Relaxed point defects in GeSi (P21)

Each is one defect in a periodic cell, named by the atoms that it adds and removes. Nearby atoms may have rearranged, and its site needn't be the most stable one. Unless it was free, the lattice is the bulk crystal's, which may come from another functional.

One Ge vacancy (Ge31Si32, charge -2), relaxed in r2SCAN:
63
Lattice="0 11.0996 0 -11.098 5.5498 -0.0005 -0.0014 5.5498 11.0985" pbc="T T T"
Ge -1.346 4.211 0.044
Ge -4.149 12.496 0.026
Ge -4.182 6.947 0.058
Ge -9.484 6.778 0.213
Ge -7.282 4.218 0.266
Si -11.014 8.333 1.342
Si -2.783 5.563 1.428
Ge -8.352 11.103 1.394
Si -2.774 11.109 1.426
Si -11.022 13.965 1.384
Ge -5.555 13.956 1.42
Ge -5.594 8.32 1.508
Si -9.438 15.331 2.511
Ge -7.205 6.672 2.577
Ge -1.371 12.563 2.747
Si -4.155 4.236 2.84
Ge -1.384 7.017 2.761
Si -9.723 9.688 2.769
Si -4.147 9.758 2.807
Ge -6.883 12.462 2.828
Ge -10.943 16.662 4.04
Si -5.565 5.632 4.143
Ge -8.252 8.348 4.141
Si -2.796 8.381 4.168
Ge -11.069 11.112 4.16
Si -5.496 11.087 4.217
Ge -8.311 13.945 4.153
Si -2.793 13.929 4.163
Si -1.409 4.174 5.519
Si -4.199 6.986 5.504
Si -1.352 9.72 5.469
Si -4.185 12.555 5.523
Si -6.884 15.333 5.547
Si -9.657 18.067 5.53
Si -6.92 9.771 5.572
Si -9.679 12.504 5.552
Ge -2.761 5.623 6.895
Si -5.585 8.336 6.895
Si -8.287 11.164 6.927
Ge -2.764 11.156 6.895
Ge -11.095 13.892 6.912
Si -5.593 13.883 6.907
Ge 0 13.886 6.908
Si -8.288 16.703 6.895
Si -1.345 6.932 8.334
Ge -4.242 9.713 8.34
Ge -9.711 9.792 8.338
Si -1.368 12.494 8.322
Si -6.987 12.567 8.317
Ge -9.665 15.318 8.322
Ge -4.185 15.268 8.276
Si -6.966 18.1 8.274
Ge -2.735 8.341 9.706
Si -0.021 11.128 9.68
Si -8.381 13.848 9.73
Ge -2.753 13.886 9.711
Ge -5.593 16.702 9.678
Si -8.315 19.452 9.687
Ge -5.725 11.145 9.813
Si -11.04 11.245 9.753
Ge -9.746 18.077 11.037
Ge -6.958 15.227 11.077
Ge -1.336 15.343 11.096

One Ge vacancy (Ge31Si32, charge -4), loosely relaxed in r2SCAN:
63
Lattice="0 11.0996 0 -11.098 5.5498 -0.0005 -0.0014 5.5498 11.0985" pbc="T T T"
Ge -4.147 6.936 0.018
Ge -9.801 7.137 0.039
Ge -1.364 9.798 0.024
Ge -9.683 12.492 0.014
Ge -4.135 12.512 0.001
Ge -1.232 4.166 0.138
Ge -8.378 5.607 1.364
Si -2.75 5.568 1.413
Ge -5.553 8.392 1.4
Si -2.763 11.163 1.443
Si -11.094 13.907 1.385
Ge -5.543 13.923 1.422
Ge -8.64 10.785 1.585
Si -10.698 8.724 1.775
Ge -7.026 12.415 2.701
Ge -1.333 12.673 2.706
Si -9.758 15.291 2.74
Si -4.156 4.249 2.794
Ge -1.358 6.951 2.822
Si -4.154 9.795 2.79
Ge -7.028 7.044 2.853
Si -8.638 8.592 3.901
Ge -10.901 10.824 3.95
Si -2.815 8.385 4.142
Si -5.561 5.602 4.153
Si -5.589 11.111 4.159
Ge -0.013 11.15 4.155
Ge -8.367 13.9 4.156
Si -2.823 13.933 4.16
Si -7.069 9.703 5.408
Si -1.407 4.214 5.473
Si -4.224 7.026 5.5
Si -1.43 9.738 5.503
Si -9.785 12.436 5.476
Si -4.24 12.552 5.476
Si -6.953 15.341 5.523
Si -9.663 18.151 5.458
Si -5.659 8.387 6.818
Si -8.327 11.15 6.84
Ge -2.779 5.627 6.867
Ge -0.025 8.328 6.885
Ge -2.802 11.171 6.873
Si -5.619 13.904 6.858
Ge -0.037 13.893 6.884
Si -8.335 16.754 6.857
Ge -4.213 9.707 8.245
Si -7.005 12.55 8.217
Si -6.986 18.129 8.234
Si -1.389 6.966 8.325
Ge -9.717 9.797 8.304
Si -1.377 12.493 8.31
Ge -9.709 15.349 8.286
Ge -4.212 15.288 8.25
Ge -5.604 11.172 9.631
Si -8.329 13.892 9.643
Ge -2.708 8.402 9.73
Si -11.096 11.209 9.713
Si -0.025 11.164 9.707
Ge -2.756 13.906 9.686
Ge -5.615 16.728 9.656
Si -8.351 19.441 9.663
Ge -6.975 9.73 11.055
Ge -7.025 15.318 11.077

One Ge vacancy (Ge31Si32, charge -1, atomic moments summing to 0.5 μB), loosely relaxed in r2SCAN:
63
Lattice="0 11.0996 0 -11.098 5.5498 -0.0005 -0.0014 5.5498 11.0985" pbc="T T T"
Ge -1.323 4.182 0.043
Ge -1.366 9.788 0.003
Ge -4.173 12.517 0.03
Ge -9.537 6.755 0.129
Ge -4.162 6.935 0.051
Ge -7.258 4.3 0.174
Si -2.759 5.551 1.431
Si -11.001 8.3 1.386
Ge -8.349 11.105 1.397
Si -2.795 11.119 1.43
Si -11.028 13.982 1.388
Ge -5.582 13.998 1.422
Ge -5.583 8.296 1.506
Ge -7.18 6.643 2.615
Si -9.51 15.389 2.559
Si -4.155 4.249 2.839
Ge -1.376 7.018 2.766
Si -9.704 9.678 2.78
Si -4.154 9.752 2.809
Ge -6.894 12.485 2.824
Ge -1.392 12.556 2.765
Ge -8.314 13.973 4.147
Ge -10.986 16.674 4.09
Si -5.546 5.635 4.164
Ge -8.248 8.329 4.16
Si -2.794 8.38 4.17
Ge -11.065 11.106 4.157
Si -5.502 11.096 4.207
Si -2.805 13.936 4.164
Si -1.411 4.171 5.516
Si -4.187 6.991 5.516
Si -1.366 9.711 5.488
Si -9.681 12.511 5.54
Si -4.184 12.553 5.521
Si -6.914 9.77 5.568
Si -6.882 15.341 5.552
Si -9.664 18.058 5.552
Ge -2.757 5.616 6.897
Si -5.582 8.334 6.896
Si -8.284 11.167 6.91
Ge -2.763 11.16 6.895
Ge -11.093 13.888 6.914
Si -5.585 13.891 6.896
Ge -0.011 13.881 6.907
Si -8.284 16.693 6.915
Si -1.352 6.936 8.33
Ge -4.219 9.701 8.32
Ge -9.711 9.781 8.307
Si -1.367 12.485 8.329
Si -6.967 12.559 8.292
Ge -9.67 15.3 8.34
Ge -4.186 15.269 8.276
Si -6.963 18.102 8.281
Ge -2.735 8.336 9.711
Si -0.009 11.127 9.695
Si -11.073 11.19 9.715
Si -8.332 13.833 9.726
Ge -2.755 13.884 9.706
Ge -5.592 16.701 9.682
Si -8.32 19.465 9.678
Ge -5.67 11.155 9.76
Ge -9.741 18.093 11.048
Ge -6.947 15.223 11.092

One Ge vacancy (Ge31Si32, charge -3, atomic moments summing to 0.5 μB), loosely relaxed in r2SCAN:
63
Lattice="0 11.0996 0 -11.098 5.5498 -0.0005 -0.0014 5.5498 11.0985" pbc="T T T"
Ge -1.343 4.21 0.047
Ge -4.176 6.942 0.035
Ge -1.317 9.788 0.012
Ge -4.143 12.493 0.035
Ge -7.252 4.324 0.237
Ge -9.465 6.772 0.227
Si -2.794 5.555 1.426
Si -11.014 8.324 1.35
Ge -8.349 11.098 1.394
Si -2.766 11.104 1.427
Si -11.02 13.965 1.423
Ge -5.568 13.969 1.377
Ge -5.59 8.303 1.498
Ge -7.228 6.664 2.539
Si -9.512 15.385 2.58
Si -4.172 4.224 2.825
Ge -1.397 7.008 2.755
Si -9.726 9.689 2.772
Si -4.151 9.757 2.798
Ge -6.895 12.49 2.813
Ge -1.377 12.561 2.761
Si -5.581 5.628 4.123
Ge -8.265 8.327 4.137
Ge -11 16.64 4.096
Si -2.806 8.376 4.167
Ge -11.073 11.11 4.162
Si -5.509 11.097 4.2
Ge -8.342 13.949 4.155
Si -2.802 13.935 4.161
Si -1.409 4.173 5.523
Si -4.212 6.979 5.49
Si -1.379 9.717 5.494
Si -4.188 12.554 5.519
Si -6.892 15.329 5.533
Si -9.675 18.064 5.54
Si -6.928 9.768 5.559
Si -9.674 12.498 5.56
Ge -2.763 5.624 6.894
Si -5.585 8.334 6.882
Si -8.285 11.156 6.933
Ge -2.765 11.151 6.897
Ge -11.095 13.886 6.921
Si -5.596 13.888 6.897
Si -8.285 16.7 6.891
Ge -11.094 19.441 6.922
Si -1.334 6.925 8.344
Ge -4.218 9.712 8.311
Si -1.362 12.494 8.328
Si -6.967 12.56 8.307
Ge -9.657 15.317 8.329
Ge -4.179 15.265 8.275
Si -6.968 18.1 8.265
Ge -9.69 9.781 8.356
Ge -2.729 8.332 9.704
Si -0.002 11.141 9.697
Si -8.366 13.835 9.728
Ge -2.739 13.887 9.721
Ge -5.589 16.703 9.673
Si -8.262 19.468 9.704
Ge -5.682 11.112 9.762
Si -11.023 11.237 9.764
Ge -6.949 15.228 11.072
Ge -9.721 18.107 11.052

One Si vacancy (Ge32Si31, charge +2), loosely relaxed in r2SCAN:
63
Lattice="0 11.0996 0 -11.098 5.5498 -0.0005 -0.0014 5.5498 11.0985" pbc="T T T"
Ge -4.108 6.931 0.024
Ge -9.681 7.161 0.128
Ge -1.337 9.817 0.053
Ge -4.089 12.518 0.052
Ge -1.199 4.232 0.189
Ge -8.315 5.575 1.417
Ge -5.458 8.4 1.44
Ge -8.491 10.95 1.387
Si -11.068 13.926 1.418
Ge -5.542 13.902 1.441
Si -2.769 5.543 1.455
Si -2.664 11.215 1.475
Si -10.523 8.88 1.954
Si -4.164 4.216 2.841
Ge -6.898 6.963 2.814
Ge -1.421 7.002 2.776
Si -4.078 9.825 2.825
Ge -6.995 12.387 2.797
Ge -1.248 12.716 2.826
Si -9.717 15.275 2.792
Ge -8.501 8.378 4.042
Ge -0.002 5.431 4.068
Si -5.514 5.572 4.23
Si -2.795 8.39 4.205
Si -5.531 11.087 4.203
Ge -8.324 13.89 4.202
Si -2.815 13.932 4.219
Ge -11.078 16.666 4.211
Si -4.186 7.008 5.541
Si -6.99 9.737 5.494
Si -1.418 9.721 5.547
Si -9.7 12.405 5.509
Si -4.205 12.52 5.532
Si -1.429 4.143 5.564
Si -6.92 15.318 5.565
Si -9.713 18.058 5.59
Ge -2.743 5.66 6.936
Si -5.594 8.359 6.882
Si -8.285 11.128 6.902
Ge -2.76 11.171 6.922
Ge -11.096 13.864 6.895
Si -5.575 13.896 6.898
Si -8.269 16.717 6.911
Ge -0.001 13.906 6.98
Ge -4.156 9.708 8.306
Si -6.954 12.522 8.256
Ge -9.672 15.318 8.298
Ge -4.168 15.252 8.294
Si -6.949 18.107 8.273
Si -1.338 6.968 8.373
Ge -9.684 9.823 8.381
Si -1.366 12.485 8.361
Ge -5.557 11.168 9.673
Si -8.271 13.894 9.66
Ge -2.711 13.912 9.732
Si -11.081 16.687 9.705
Ge -5.536 16.765 9.686
Si -8.287 19.448 9.678
Ge -2.648 8.396 9.786
Si -11.063 11.253 9.805
Ge -6.942 9.718 11.067
Ge -6.917 15.244 11.054
Ge -9.727 18.1 11.065

One Si vacancy (Ge32Si31, charge -2), relaxed in r2SCAN:
63
Lattice="0 11.0996 0 -11.098 5.5498 -0.0005 -0.0014 5.5498 11.0985" pbc="T T T"
Ge -4.118 6.915 0.01
Ge -1.332 9.808 0.06
Si -2.729 5.546 1.419
Ge -8.278 5.578 1.369
Si -11.083 8.403 1.405
Ge -5.481 8.385 1.447
Ge -8.333 11.119 1.422
Si -2.781 11.137 1.435
Si -11.062 13.935 1.428
Ge -5.457 13.917 1.397
Si -4.114 4.228 2.826
Ge -6.883 6.952 2.847
Ge -1.403 7.008 2.8
Si -9.719 9.707 2.789
Ge -6.875 12.499 2.829
Ge -1.4 12.558 2.793
Si -9.709 15.276 2.795
Si -4.112 9.791 2.858
Si -5.471 5.575 4.224
Ge -8.291 8.415 4.241
Si -2.808 8.371 4.233
Ge -11.068 11.116 4.196
Ge -0.019 11.125 4.247
Ge -8.306 13.937 4.219
Si -2.79 13.931 4.207
Si -5.506 11.114 4.251
Si -1.398 4.172 5.555
Si -4.209 7.026 5.591
Si -9.678 12.503 5.598
Si -4.175 12.554 5.583
Si -6.896 15.359 5.58
Si -9.663 18.051 5.595
Si -6.838 9.728 5.654
Si -1.501 9.724 5.667
Ge -2.739 5.632 6.918
Si -8.248 11.165 6.919
Si -5.576 13.927 6.906
Ge -11.085 19.444 6.94
Ge -0.028 8.32 6.971
Si -8.271 16.714 6.954
Ge -5.302 8.551 7.196
Ge -2.945 11.135 7.156
Ge -9.65 9.79 8.343
Si -6.916 12.561 8.286
Ge -9.683 15.33 8.342
Ge -4.158 15.281 8.303
Si -6.907 18.119 8.252
Si -1.418 6.987 8.407
Si -1.355 12.493 8.364
Ge -3.003 8.589 9.402
Ge -5.315 11.114 9.421
Si -0.002 5.625 9.697
Si -0.009 11.143 9.747
Si -8.288 13.894 9.685
Ge -2.7 13.914 9.75
Ge -5.563 16.733 9.695
Si -8.262 19.429 9.668
Ge -6.811 9.728 10.968
Ge -1.416 9.679 11.061
Ge -9.715 12.556 11.084
Ge -6.929 15.267 11.093
Ge -9.704 18.11 11.087
Ge -4.045 18.094 11.051

One Si vacancy (Ge32Si31, charge -4), loosely relaxed in r2SCAN:
63
Lattice="0 11.0996 0 -11.098 5.5498 -0.0005 -0.0014 5.5498 11.0985" pbc="T T T"
Ge -6.935 9.712 0.008
Ge -1.362 9.787 0.029
Si -0.001 2.872 1.395
Ge -8.314 5.567 1.406
Si -2.769 5.568 1.403
Ge -8.342 11.122 1.424
Si -2.789 11.146 1.423
Si -11.069 13.941 1.417
Ge -5.488 13.937 1.422
Ge -5.466 8.373 1.452
Si -4.113 4.238 2.837
Ge -1.406 7.005 2.776
Si -9.714 9.709 2.793
Ge -6.871 12.498 2.843
Ge -1.39 12.562 2.787
Si -9.706 15.285 2.787
Ge -6.887 6.959 2.86
Si -4.113 9.8 2.856
Si -5.458 5.594 4.246
Si -2.768 8.388 4.21
Ge -11.065 11.118 4.19
Ge -8.301 13.941 4.226
Si -2.798 13.927 4.211
Ge -11.065 16.666 4.207
Ge -8.265 8.429 4.266
Si -5.483 11.134 4.264
Si -1.38 4.166 5.55
Si -4.174 7.062 5.592
Si -1.421 9.774 5.587
Si -9.662 12.499 5.603
Si -4.11 12.52 5.61
Si -6.87 15.342 5.607
Si -9.647 18.061 5.594
Si -6.803 9.755 5.681
Ge -2.725 5.63 6.91
Ge -0.005 8.342 6.936
Si -8.233 11.179 6.943
Si -5.557 13.878 6.927
Si -8.245 16.736 6.966
Ge -11.083 19.429 6.963
Ge -2.947 10.926 7.126
Ge -5.238 8.61 7.251
Ge -9.66 9.807 8.345
Si -1.402 12.448 8.279
Si -6.891 12.525 8.35
Ge -9.671 15.339 8.344
Ge -4.168 15.295 8.296
Si -6.901 18.165 8.284
Si -1.42 7.032 8.381
Ge -3.04 8.623 9.376
Ge -5.352 10.912 9.428
Si -0.026 5.646 9.692
Si -0.034 11.159 9.71
Si -8.287 13.886 9.68
Ge -2.734 13.863 9.706
Ge -5.574 16.733 9.711
Si -8.288 19.448 9.705
Ge -1.442 9.71 11.045
Ge -6.886 9.776 11.037
Ge -4.199 12.434 11.065
Ge -9.726 12.565 11.095
Ge -9.73 18.103 11.075
Ge -4.062 18.13 11.055

One Si vacancy (Ge32Si31, charge -3, atomic moments summing to 0.6 μB), relaxed in r2SCAN:
63
Lattice="0 11.0996 0 -11.098 5.5498 -0.0005 -0.0014 5.5498 11.0985" pbc="T T T"
Ge -6.931 9.712 0
Ge -1.35 9.798 0.044
Ge -8.3 5.574 1.391
Si -2.746 5.561 1.406
Si -11.093 8.412 1.399
Ge -8.335 11.119 1.424
Si -2.788 11.141 1.431
Si -11.068 13.937 1.422
Ge -5.474 13.923 1.406
Ge -5.472 8.385 1.456
Si -4.112 4.233 2.82
Ge -1.406 7.007 2.791
Si -9.72 9.71 2.789
Ge -6.87 12.498 2.838
Ge -1.398 12.561 2.789
Si -9.708 15.28 2.791
Ge -6.885 6.956 2.854
Si -4.113 9.799 2.864
Si -5.464 5.577 4.229
Ge -8.283 8.42 4.25
Si -2.79 8.378 4.226
Ge -11.067 11.117 4.196
Ge -8.304 13.936 4.223
Si -2.796 13.934 4.205
Ge -11.091 16.67 4.224
Si -5.495 11.123 4.265
Si -1.39 4.168 5.553
Si -4.194 7.034 5.586
Si -1.453 9.747 5.622
Si -9.668 12.499 5.604
Si -4.142 12.544 5.593
Si -6.882 15.348 5.594
Si -9.655 18.056 5.595
Si -6.824 9.735 5.667
Ge -2.732 5.629 6.914
Si -8.234 11.174 6.933
Si -5.566 13.902 6.921
Ge -0.019 8.324 6.956
Si -8.262 16.719 6.96
Ge -11.077 19.443 6.953
Ge -2.913 11.056 7.117
Ge -5.281 8.556 7.21
Ge -9.646 9.799 8.345
Si -6.906 12.549 8.324
Si -1.368 12.482 8.324
Ge -9.687 15.337 8.343
Ge -4.16 15.288 8.3
Si -6.906 18.134 8.266
Si -1.419 7.003 8.396
Ge -3.026 8.597 9.383
Ge -5.343 11.027 9.444
Si -0.011 5.631 9.694
Si -0.024 11.154 9.734
Si -8.294 13.895 9.681
Ge -2.719 13.886 9.73
Ge -5.568 16.73 9.703
Si -8.268 19.438 9.687
Ge -6.853 9.759 11.01
Ge -1.431 9.691 11.051
Ge -4.163 12.458 11.094
Ge -9.722 12.563 11.087
Ge -9.713 18.109 11.082
Ge -4.054 18.111 11.051

One interstitial Ge atom (Ge33Si32, charge +2), relaxed in r2SCAN:
65
Lattice="0 11.0996 0 -11.098 5.5498 -0.0005 -0.0014 5.5498 11.0985" pbc="T T T"
Ge -1.394 1.41 0.016
Ge -1.362 4.288 0.03
Ge -4.143 6.931 0.022
Ge -1.353 9.67 0.029
Ge -4.214 12.494 0.022
Ge -8.317 5.51 1.429
Si -2.797 5.576 1.449
Ge -5.525 8.355 1.422
Ge -8.33 11.114 1.392
Si -11.056 13.881 1.432
Si -11.014 8.418 1.469
Si -2.827 11.043 1.494
Ge -5.534 13.948 1.453
Si -4.143 4.232 2.824
Ge -6.906 6.932 2.827
Ge -1.408 6.988 2.79
Si -9.679 9.771 2.826
Ge -6.913 12.486 2.825
Si -9.717 15.236 2.784
Si -4.193 9.712 2.877
Ge -1.399 12.521 2.874
Si -5.511 5.557 4.213
Ge -8.318 8.36 4.208
Si -2.801 8.35 4.196
Ge -11.092 11.113 4.202
Si -5.522 11.11 4.212
Ge -8.32 13.912 4.217
Si -2.829 13.945 4.192
Ge -11.057 16.604 4.208
Si -1.406 4.164 5.533
Si -4.187 6.989 5.538
Si -1.421 9.701 5.534
Si -4.197 12.559 5.515
Si -6.915 9.772 5.562
Si -9.689 12.49 5.576
Si -6.91 15.322 5.57
Si -9.68 18.035 5.567
Ge -2.78 5.582 6.9
Si -5.601 8.323 6.879
Si -8.279 11.151 6.905
Ge -2.757 11.18 6.864
Ge -11.095 13.891 6.918
Si -5.588 13.883 6.891
Ge -0.015 13.859 6.901
Si -8.285 16.696 6.916
Ge -4.278 9.822 8.186
Si -1.372 6.945 8.29
Ge -9.626 9.705 8.253
Si -1.364 12.484 8.316
Si -6.976 12.564 8.262
Ge -4.185 15.249 8.271
Ge -9.689 15.331 8.311
Si -6.954 18.086 8.269
Ge -2.846 8.456 9.6
Si -11.034 11.078 9.642
Si -8.306 13.908 9.644
Ge -5.59 16.672 9.645
Ge -5.62 11.185 9.677
Ge -2.766 13.853 9.674
Si -11.089 16.712 9.676
Si -8.3 19.406 9.673
Ge -6.955 9.699 11.056
Ge -9.634 12.518 11.079
Ge -6.953 15.255 11.077
Ge -9.721 18.084 11.072

One interstitial Ge atom (Ge33Si32, charge -2), loosely relaxed in r2SCAN:
65
Lattice="0 11.0996 0 -11.098 5.5498 -0.0005 -0.0014 5.5498 11.0985" pbc="T T T"
Ge -4.127 6.943 0.019
Ge -1.347 9.768 0.048
Ge -4.093 12.463 0.013
Ge -1.368 4.245 0.064
Ge -9.072 15.671 0.438
Si -2.81 5.554 1.436
Si -11.072 8.375 1.439
Ge -5.473 8.403 1.415
Ge -8.356 11.099 1.397
Si -2.761 11.099 1.438
Si -11.072 13.898 1.422
Ge -5.459 13.872 1.441
Ge -9.076 6.507 2.249
Si -4.123 4.207 2.83
Ge -1.448 6.98 2.785
Si -9.701 9.717 2.807
Si -4.106 9.774 2.845
Ge -6.889 12.453 2.814
Ge -1.411 12.545 2.798
Si -9.738 15.24 2.813
Ge -6.82 7.02 2.883
Si -5.497 5.53 4.2
Si -2.806 8.346 4.196
Ge -11.087 11.113 4.177
Si -5.477 11.111 4.224
Ge -0.042 11.065 4.233
Ge -8.292 13.906 4.179
Si -2.78 13.93 4.184
Ge -8.244 8.47 4.288
Si -1.388 4.166 5.538
Si -4.184 6.988 5.52
Si -4.147 12.555 5.532
Si -9.659 18.047 5.543
Si -1.461 9.685 5.591
Si -9.677 12.509 5.567
Si -6.895 15.288 5.557
Si -6.865 9.844 5.652
Ge -2.756 5.605 6.88
Si -5.56 8.323 6.896
Ge -0.013 8.319 6.932
Ge -2.756 11.144 6.922
Si -8.283 11.19 6.936
Si -5.558 13.874 6.888
Si -8.285 16.665 6.859
Ge -11.084 19.412 6.911
Si -6.925 18.02 8.193
Si -1.373 6.927 8.323
Ge -4.163 9.711 8.297
Ge -9.634 9.752 8.317
Si -1.336 12.482 8.33
Si -6.945 12.567 8.274
Ge -4.148 15.249 8.273
Ge -9.68 15.337 8.305
Si -8.262 13.926 9.619
Si -8.212 19.342 9.577
Si -0.009 5.571 9.669
Ge -2.705 8.339 9.707
Si -0.005 11.147 9.715
Ge -5.57 11.151 9.65
Ge -2.705 13.874 9.698
Ge -5.557 16.685 9.655
Ge -9.758 12.637 10.948
Ge -6.82 9.593 10.994
Ge -6.946 15.277 11.077
Ge -9.684 18.111 11.06

One interstitial Ge atom (Ge33Si32, charge -4), loosely relaxed in r2SCAN:
65
Lattice="0 11.0996 0 -11.098 5.5498 -0.0005 -0.0014 5.5498 11.0985" pbc="T T T"
Ge -1.334 4.23 0.004
Ge -1.331 9.799 0.029
Ge -4.113 12.468 0.063
Ge -8.301 5.572 1.387
Si -2.762 5.593 1.36
Si -11.058 8.399 1.408
Ge -8.335 11.135 1.403
Si -11.042 13.923 1.372
Ge -5.481 13.959 1.434
Ge -5.479 8.398 1.452
Si -2.747 11.107 1.456
Ge -1.388 7.024 2.705
Si -9.664 15.279 2.711
Si -4.093 4.308 2.772
Ge -6.889 6.963 2.846
Si -9.705 9.736 2.78
Ge -6.834 12.468 2.827
Ge -1.385 12.591 2.773
Si -4.072 9.781 2.856
Si -2.793 14.011 4.13
Ge -11.037 16.632 4.116
Si -5.462 5.598 4.216
Ge -8.326 8.39 4.234
Si -2.751 8.362 4.189
Ge -11.075 11.141 4.152
Ge -8.282 13.939 4.158
Si -5.437 11.094 4.285
Si -1.382 4.205 5.532
Si -1.34 9.679 5.534
Si -4.197 12.667 5.517
Si -4.168 7.077 5.573
Si -6.869 9.773 5.634
Si -9.643 12.513 5.553
Si -6.897 15.358 5.563
Si -9.716 18.053 5.586
Ge -1.954 11.972 6.231
Ge -3.72 10.121 6.265
Ge -2.755 5.636 6.866
Si -8.229 11.207 6.884
Ge -11.081 13.846 6.919
Si -5.581 13.942 6.885
Si -8.342 16.674 6.88
Si -5.69 8.224 6.963
Ge -11.024 19.549 6.965
Si -6.927 12.598 8.243
Si -1.339 6.919 8.317
Ge -9.588 9.873 8.339
Ge -9.695 15.31 8.309
Ge -4.181 15.327 8.258
Si -7.06 18.026 8.288
Si -1.284 12.604 8.384
Ge -4.321 9.525 8.467
Ge -5.597 11.201 9.642
Si -8.292 13.893 9.647
Ge -2.691 8.26 9.727
Si -11.075 11.175 9.693
Ge -2.748 13.954 9.677
Si -11.09 16.707 9.661
Ge -5.594 16.725 9.668
Si -8.284 19.443 9.657
Ge -9.7 18.103 11.046
Ge -6.911 9.742 11.06
Ge -4.125 12.538 11.093
Ge -9.7 12.577 11.076
Ge -6.943 15.267 11.084

One interstitial Ge atom (Ge33Si32, charge +1, atomic moments summing to 0.4 μB), loosely relaxed in r2SCAN:
65
Lattice="0 11.0996 0 -11.098 5.5498 -0.0005 -0.0014 5.5498 11.0985" pbc="T T T"
Ge -1.338 1.371 0.004
Ge -1.374 4.266 0.016
Ge -4.143 6.938 0.023
Ge -1.339 9.69 0.034
Ge -4.187 12.491 0.02
Ge -8.335 5.515 1.422
Si -2.799 5.57 1.442
Ge -5.531 8.355 1.429
Ge -8.333 11.112 1.393
Si -11.054 13.883 1.431
Ge -5.523 13.947 1.446
Si -11.034 8.404 1.468
Si -2.814 11.049 1.5
Si -4.141 4.233 2.83
Ge -6.915 6.926 2.829
Ge -1.414 6.989 2.788
Si -9.691 9.764 2.817
Ge -6.91 12.487 2.823
Si -9.722 15.239 2.789
Si -4.2 9.726 2.875
Ge -1.407 12.538 2.88
Si -5.51 5.559 4.217
Ge -8.323 8.366 4.207
Si -2.808 8.359 4.193
Ge -11.095 11.112 4.202
Si -5.523 11.111 4.22
Ge -8.321 13.912 4.217
Si -2.84 13.944 4.212
Ge -11.065 16.613 4.211
Si -1.411 4.163 5.539
Si -4.192 6.997 5.54
Si -1.427 9.712 5.536
Si -4.206 12.563 5.527
Si -6.914 9.775 5.567
Si -9.694 12.491 5.583
Si -6.906 15.32 5.576
Si -9.674 18.028 5.571
Ge -2.773 5.593 6.897
Si -5.601 8.33 6.879
Ge -0.01 8.342 6.921
Si -8.282 11.153 6.907
Ge -2.771 11.182 6.867
Ge -0.015 13.849 6.898
Si -5.587 13.882 6.899
Si -8.277 16.697 6.921
Ge -9.611 9.683 8.248
Ge -4.291 9.834 8.198
Si -1.358 6.935 8.303
Si -1.366 12.479 8.316
Si -6.982 12.571 8.262
Ge -9.699 15.339 8.306
Ge -4.177 15.254 8.273
Si -6.935 18.078 8.274
Ge -2.844 8.427 9.575
Si -11.008 11.064 9.604
Si -8.316 13.909 9.63
Ge -5.629 11.203 9.674
Ge -2.753 13.862 9.68
Si -11.098 16.71 9.676
Ge -5.581 16.669 9.655
Si -8.285 19.395 9.673
Ge -6.955 9.706 11.059
Ge -9.644 12.531 11.066
Ge -6.96 15.249 11.072
Ge -9.722 18.083 11.068

One interstitial Ge atom (Ge33Si32, charge -1, atomic moments summing to 0.4 μB), loosely relaxed in r2SCAN:
65
Lattice="0 11.0996 0 -11.098 5.5498 -0.0005 -0.0014 5.5498 11.0985" pbc="T T T"
Ge -4.12 6.94 0.018
Ge -1.353 9.769 0.045
Ge -4.099 12.472 0.017
Ge -1.349 4.231 0.063
Ge -9.106 15.703 0.44
Si -2.798 5.55 1.434
Ge -5.471 8.398 1.409
Ge -8.35 11.098 1.396
Si -2.768 11.1 1.438
Si -11.073 13.895 1.408
Ge -5.469 13.882 1.441
Si -11.056 8.371 1.456
Ge -9.098 6.488 2.256
Si -4.126 4.21 2.823
Ge -1.431 6.974 2.781
Si -9.694 9.726 2.812
Si -4.112 9.771 2.84
Ge -6.888 12.456 2.812
Ge -1.409 12.539 2.798
Si -9.767 15.22 2.841
Ge -6.826 7.014 2.87
Si -5.498 5.536 4.197
Si -2.801 8.35 4.188
Ge -11.082 11.111 4.183
Si -5.476 11.114 4.22
Ge -0.04 11.076 4.249
Ge -8.29 13.899 4.187
Si -2.787 13.93 4.181
Ge -8.236 8.471 4.286
Si -1.389 4.163 5.533
Si -4.184 6.99 5.515
Si -4.152 12.555 5.529
Si -9.656 18.054 5.545
Si -1.456 9.685 5.589
Si -6.857 9.844 5.648
Si -9.678 12.501 5.568
Si -6.894 15.295 5.553
Ge -2.759 5.601 6.881
Si -5.552 8.326 6.9
Ge -0.007 8.317 6.932
Ge -2.766 11.145 6.926
Si -8.282 11.188 6.938
Si -5.555 13.879 6.887
Si -8.286 16.669 6.865
Ge -11.088 19.413 6.912
Si -6.921 18.024 8.196
Si -1.369 6.923 8.319
Ge -9.642 9.749 8.307
Ge -4.165 9.708 8.305
Si -1.336 12.478 8.328
Si -6.934 12.563 8.272
Ge -9.68 15.333 8.301
Ge -4.151 15.252 8.273
Si -8.255 13.93 9.621
Si -8.222 19.347 9.582
Si -0.009 5.563 9.669
Ge -2.703 8.336 9.713
Ge -5.564 11.153 9.66
Ge -2.708 13.874 9.695
Si -11.095 16.689 9.708
Ge -5.549 16.692 9.657
Ge -9.768 12.653 10.933
Ge -6.836 9.605 10.997
Ge -6.934 15.279 11.074
Ge -9.686 18.097 11.055
